Relaxed point defects in SbS2 (C2/m)

Each is one defect in a periodic cell, named by the atoms that it adds and removes. Nearby atoms may have rearranged, and its site needn't be the most stable one. Unless it was free, the lattice is the bulk crystal's, which may come from another functional.

Ti in place of one Sb atom (S32Sb15Ti, charge -1), loosely relaxed in r2SCAN+rVV10:
48
Lattice="7.6506 -5.8647 0.0539 -1.0996 1.9549 -9.6104 7.6506 9.7745 0.0539" pbc="T T T"
S 5.704 1.945 -9.103
S 5.632 5.916 -9.114
S 5.689 9.682 -9.063
S 5.668 -1.869 -8.899
Sb 8.914 0.038 -8.761
Sb 8.855 7.856 -8.822
Sb 1.322 1.975 -8.725
Sb 8.974 3.945 -8.736
S 10.722 2.11 -8.183
S 3.128 3.916 -8.174
S 10.66 5.879 -8.151
S 3.065 -0.004 -8.145
S 7.293 1.748 -6.292
S 7.299 6.082 -6.227
S 7.261 -2.181 -6.063
S 7.314 9.958 -5.979
S 9.618 3.805 -5.68
Sb 5.524 3.952 -5.664
Sb 5.591 -0.092 -5.593
S 9.994 0.04 -5.437
Sb 5.558 8.006 -5.395
S 2.332 1.809 -5.309
S 10.065 7.666 -5.282
Ti 13.487 5.804 -4.802
S 4.147 2.008 -4.359
S 4.077 5.801 -4.37
S 4.198 -2.11 -4.296
Sb 8.611 2.015 -4.235
Sb 8.623 5.595 -4.198
S 12.132 4.239 -4.06
Sb 8.556 -1.91 -3.964
Sb 0.993 -0.194 -3.958
S 6.657 3.871 -3.493
S 6.713 -0.089 -3.392
S 6.782 7.773 -3.288
S 7.033 -3.815 -2.964
S 3.483 0.015 -1.361
S 11.157 2.036 -1.403
S 3.494 3.866 -1.405
S 11.154 5.844 -1.356
Sb 5.259 1.952 -0.813
Sb 12.863 3.895 -0.794
Sb 5.329 5.868 -0.813
Sb 5.346 -1.971 -0.689
S 8.561 -0.122 -0.568
S 8.478 4.103 -0.598
S 8.561 7.945 -0.495
S 8.574 -3.873 -0.274

Ti in place of one Sb atom (S32Sb15Ti, charge +1), loosely relaxed in r2SCAN+rVV10:
48
Lattice="7.6506 -5.8647 0.0539 -1.0996 1.9549 -9.6104 7.6506 9.7745 0.0539" pbc="T T T"
Ti 1.419 1.923 -9.342
S 5.638 -2.037 -8.969
S 5.638 1.847 -8.953
S 5.654 5.737 -8.959
S 5.643 9.899 -8.904
Sb 8.858 7.793 -8.843
Sb 8.895 0.022 -8.688
Sb 8.896 3.898 -8.714
S 2.788 0.139 -8.305
S 2.807 3.618 -8.245
S 10.61 5.968 -8.126
S 10.705 1.95 -8.039
S 7.471 1.961 -6.17
S 7.498 5.885 -6.176
S 7.472 -1.901 -6.11
S 7.528 9.86 -6.147
Sb 5.605 3.981 -5.563
Sb 5.661 7.905 -5.595
Sb 5.659 0.048 -5.521
Sb 13.288 5.907 -5.484
S 10.072 -0.083 -5.263
S 10.063 3.937 -5.282
S 2.404 1.949 -5.245
S 10.06 7.878 -5.246
S 4.188 -1.958 -4.264
S 4.206 5.938 -4.296
S 4.19 2.091 -4.226
S 11.834 3.918 -4.231
Sb 0.949 0.021 -3.987
Sb 8.607 1.983 -3.989
Sb 8.605 5.895 -3.988
Sb 8.613 -1.939 -3.917
S 6.77 3.905 -3.385
S 6.737 7.825 -3.383
S 6.727 -3.876 -3.323
S 6.786 0.057 -3.333
S 3.558 -0.046 -1.656
S 11.126 5.826 -1.403
S 11.159 1.865 -1.3
S 3.543 3.911 -1.324
Sb 5.293 -2.093 -0.728
Sb 12.914 3.833 -0.694
Sb 5.269 5.839 -0.684
Sb 5.311 1.935 -0.646
S 8.481 3.778 -0.495
S 8.513 -0.081 -0.4
S 8.493 8.083 -0.401
S 8.571 -3.985 -0.309

Ti in place of one Sb atom (S32Sb15Ti, atomic moments summing to 0.8 μB), loosely relaxed in r2SCAN+rVV10:
48
Lattice="7.6506 -5.8647 0.0539 -1.0996 1.9549 -9.6104 7.6506 9.7745 0.0539" pbc="T T T"
S 5.723 1.952 -8.995
S 5.685 5.904 -9.036
S 5.711 9.711 -9.036
S 5.697 -1.941 -8.937
Sb 8.926 0.025 -8.755
Sb 1.298 1.977 -8.786
Sb 8.949 3.953 -8.82
Sb 8.916 7.844 -8.81
S 3.061 -0.015 -8.128
S 10.7 2.047 -8.137
S 3.08 3.934 -8.139
S 10.69 5.893 -8.09
S 7.482 1.98 -6.186
S 7.445 5.879 -6.16
S 7.3 -2.18 -6.089
S 7.279 9.952 -6.06
Sb 5.63 -0.014 -5.673
Sb 5.606 3.892 -5.626
Sb 5.604 7.817 -5.627
S 9.967 -0.025 -5.285
S 2.327 1.898 -5.313
S 9.962 3.937 -5.266
S 9.946 7.742 -5.292
Ti 13.368 5.866 -5.015
S 4.203 -2.022 -4.545
S 4.147 1.898 -4.352
S 11.874 4.032 -4.427
S 4.119 5.861 -4.335
Sb 8.515 -1.977 -3.954
Sb 0.881 -0.06 -4.004
Sb 8.553 1.927 -3.966
Sb 8.528 5.816 -3.935
S 6.688 -0.011 -3.425
S 6.684 3.882 -3.405
S 6.666 7.808 -3.394
S 6.768 -3.909 -3.06
S 3.534 -0.003 -1.382
S 11.198 2.005 -1.394
S 3.523 3.874 -1.389
S 11.218 5.86 -1.355
Sb 5.331 5.861 -0.754
Sb 5.347 -1.97 -0.679
Sb 5.286 1.936 -0.736
Sb 12.953 3.898 -0.666
S 8.515 3.995 -0.56
S 8.553 -0.024 -0.519
S 8.555 7.897 -0.529
S 8.573 -3.885 -0.376

Ti in place of one Sb atom (S32Sb15Ti, charge -2, atomic moments summing to 0.7 μB), relaxed in r2SCAN+rVV10:
48
Lattice="7.6506 -5.8647 0.0539 -1.0996 1.9549 -9.6104 7.6506 9.7745 0.0539" pbc="T T T"
S 5.679 5.885 -9.209
S 5.631 9.726 -9.144
S 5.642 2.088 -8.973
S 5.723 -2.166 -8.88
Sb 1.218 1.958 -8.771
Sb 8.866 3.925 -8.835
Sb 9.013 0.044 -8.608
Sb 9.06 7.835 -8.613
S 3.087 -0.07 -8.172
S 10.801 2.021 -8.209
S 3.106 3.963 -8.155
S 10.716 5.936 -8.137
S 7.189 5.765 -6.359
S 7.326 1.896 -6.166
S 7.185 10.15 -6.085
S 7.317 -2.153 -5.944
S 9.648 7.803 -5.77
Sb 5.593 3.839 -5.585
S 9.842 3.859 -5.589
Sb 5.467 8.075 -5.541
Sb 5.506 -0.204 -5.282
S 9.97 0.006 -5.292
S 2.417 1.92 -5.282
Ti 5.848 -3.831 -4.747
Sb 8.665 5.874 -4.396
S 4.114 6.021 -4.345
Sb 1.02 -0.247 -4.249
S 11.994 4.191 -4.245
S 4.121 1.854 -4.124
Sb 8.585 2.077 -4.052
S 4.506 -2.143 -3.948
Sb 8.653 -1.996 -3.871
S 6.738 7.799 -3.47
S 6.734 3.929 -3.424
S 6.86 0.061 -3.243
S 7.125 -4.006 -2.914
S 3.473 -0.082 -1.363
S 11.134 1.971 -1.408
S 3.415 3.903 -1.345
S 11.162 5.886 -1.338
Sb 5.149 -2.004 -0.882
Sb 5.229 5.875 -0.926
Sb 5.335 1.959 -0.739
Sb 13.017 3.893 -0.718
S 8.557 3.793 -0.636
S 8.483 8.126 -0.576
S 8.519 -0.025 -0.4
S 8.626 -3.876 -0.224
